Relaxed structures: Fm-3m Pt(100) on P4/mmm FeNi(001)

4 cells of Pt(100) on 5 of FeNi(001), with [01-1] along [120]; the film is strained by +0.4% and +0.4% in the plane and −0.5% along its normal. The learned potential PET-MAD placed the film on the substrate, for up to three pairs of terminations. DFT then relaxed up to 6 Å on each side of the interface, with the rest of the substrate held and the rest of the film rigid, and the same atoms of each slab alone.

The interface (Fe20Ni20Pt24), relaxed in r2SCAN+rVV10:
64
Lattice="2.4979 4.9959 0 -4.9959 2.4979 0 0 0 38.4" pbc="T T F"
Ni 0 0 7.088
Ni -2.498 2.498 7.088
Ni 0 2.498 7.088
Ni -2.498 4.996 7.088
Ni 0 4.996 7.088
Fe -1.249 1.249 8.855
Fe -3.747 3.747 8.855
Fe -1.249 3.747 8.855
Fe 1.249 3.747 8.855
Fe -1.249 6.245 8.855
Ni 0 0 10.623
Ni -2.498 2.498 10.623
Ni 0 2.498 10.623
Ni -2.498 4.996 10.623
Ni 0 4.996 10.623
Fe -1.249 1.249 12.391
Fe -3.747 3.747 12.391
Fe -1.249 3.747 12.391
Fe 1.249 3.747 12.391
Fe -1.249 6.245 12.391
Ni 0 0 14.159
Ni -2.498 2.498 14.159
Ni 0 2.498 14.159
Ni -2.498 4.996 14.159
Ni 0 4.996 14.159
Fe -1.241 1.248 15.931
Fe -1.25 3.74 15.931
Fe 1.241 3.748 15.931
Fe -3.746 3.755 15.931
Fe -1.249 6.245 15.913
Ni -4.979 2.493 17.69
Ni -2.503 2.482 17.689
Ni 0 2.498 17.719
Ni -2.493 5.013 17.689
Ni -0.017 5.002 17.689
Fe -1.239 1.219 19.427
Fe -1.28 3.737 19.427
Fe -3.716 3.758 19.427
Fe 1.239 3.778 19.427
Fe -1.249 6.245 19.551
Pt 0.083 0.306 21.429
Pt -2.192 2.416 21.43
Pt -0.083 4.692 21.429
Pt -2.802 5.08 21.429
Pt 0 2.499 23.323
Pt -1.25 6.246 23.554
Pt -2.499 3.748 23.706
Pt 1.249 4.998 23.706
Pt -1.861 1.884 25.561
Pt -4.381 3.137 25.561
Pt -0.616 4.36 25.561
Pt -3.136 5.613 25.561
Pt -0.001 2.5 27.509
Pt -2.498 3.749 27.509
Pt 1.248 4.998 27.509
Pt -1.25 6.247 27.509
Pt -1.873 1.876 29.458
Pt -4.371 3.125 29.458
Pt -0.624 4.374 29.458
Pt -3.122 5.623 29.458
Pt 0.001 2.502 31.36
Pt -2.497 3.751 31.36
Pt 1.25 5 31.36
Pt -1.248 6.249 31.36

The strained slab of Fm-3m Pt(100) alone (Pt24), relaxed in r2SCAN+rVV10:
24
Lattice="2.4979 4.9959 0 -4.9959 2.4979 0 0 0 23.04" pbc="T T F"
Pt -1.875 1.875 6.699
Pt -4.373 3.124 6.699
Pt -0.625 4.373 6.699
Pt -3.123 5.622 6.699
Pt -0.001 2.499 8.605
Pt -2.499 3.748 8.605
Pt 1.248 4.997 8.605
Pt -1.25 6.246 8.605
Pt -1.875 1.874 10.542
Pt -4.373 3.123 10.542
Pt -0.626 4.372 10.542
Pt -3.124 5.621 10.542
Pt -0.002 2.498 12.492
Pt -2.5 3.747 12.492
Pt 1.247 4.996 12.492
Pt -1.251 6.245 12.492
Pt -1.874 1.874 14.441
Pt -4.372 3.123 14.441
Pt -0.625 4.372 14.441
Pt -3.123 5.621 14.441
Pt 0 2.5 16.343
Pt -2.498 3.749 16.343
Pt 1.249 4.998 16.343
Pt -1.249 6.247 16.343
